Computed properties of Ag2MoTe4 (I-42m)

Ag2MoTe4 was modelled from Cu2MoTe4 (I-42m; itself a constructed crystal) by replacing Cu by Ag.

Method
rev-vdW-DF2: plane-wave DFT (Quantum ESPRESSO), gave the structure
G0W0@HSE06: many-body GW (VASP), at the rev-vdW-DF2 geometry
r2SCAN+rVV10: meta-GGA DFT (VASP), relaxed for itself

Computing times, on virtual CPUs of a shared Intel Xeon server
Method | k-points | One run
rev-vdW-DF2 (Quantum ESPRESSO) | 6×6×6 | 2.6 min on 8 CPUs
r2SCAN+rVV10 (VASP) | 6×6×6 | not given
LMBJ (VASP) | 6×6×6 | not given
M05-2X (VASP) | 4×4×4 | not given
HSE06 (VASP) | 4×4×4 | not given
G0W0@HSE06 (VASP) | 2×2×2 | not given
evGW0@r2SCAN (VASP) | 2×2×2 | not given
PBEsol+DMFT (w2dynamics) | 6×6×6 | not given
One run is the wall time to compute the 7-atom cell from scratch, at fixed geometry with those k-points, plus any analysis of its bands, orbitals and charges, which differs between methods. DMFT's k-points and times are for primitive cells, which can have fewer atoms, and one run covers its bands and all the iterations of its loop.

The G0W0@HSE06 gap is rough, as its basis and k-mesh aren't fully converged. Spin-orbit coupling is left out of the properties listed below, though the crystal holds Te.

Properties
Property | rev-vdW-DF2 | G0W0@HSE06 | r2SCAN+rVV10
Band gap (eV) | 0.22 | 0.87 | 0.33
Formation energy (eV/atom) | 0.037 | n/a | −0.041
Volume per atom (Å³) | 30.61 | n/a | 30.84
Bulk modulus (GPa) | 23 | n/a | 23
Harmonic-mean electron mass (m_e) | n/a | n/a | 0.607

The self-consistent evGW0@r2SCAN in the program VASP gives a band gap of 0.89 eV. M05-2X typically makes a semiconductor's gap 2.1 eV too wide. The hybrid M05-2X in the program VASP disagrees on the band gap, giving 2.75 eV. Dynamical mean-field theory (PBEsol+DMFT in w2dynamics; U = 3.2 eV and J = 0.53 eV on Mo d; a static U of 2 eV on Te p) describes the paramagnet at 600 K. Such results depend on U and J, and a gap is typically 0.6 eV off. The paramagnet is an insulator, whose states are 4% Mo d just below the gap and 50% just above. It has a gap of about 0.2 eV and no large unscreened d moment.

Stability
At 0 K, rev-vdW-DF2 finds no imaginary vibration at the zone centre. In rev-vdW-DF2 it is unstable against its elements.

Structure
data_Ag2MoTe4
_symmetry_space_group_name_H-M 'I-42m'
_symmetry_Int_Tables_number 121
_cell_length_a 6.112
_cell_length_b 6.112
_cell_length_c 11.472
_cell_angle_alpha 90
_cell_angle_beta 90
_cell_angle_gamma 90
loop_
_atom_site_label
_atom_site_fract_x
_atom_site_fract_y
_atom_site_fract_z
Ag1 0 0.5 0
Mo1 0 0 0
Te1 0.2699 0.2699 0.352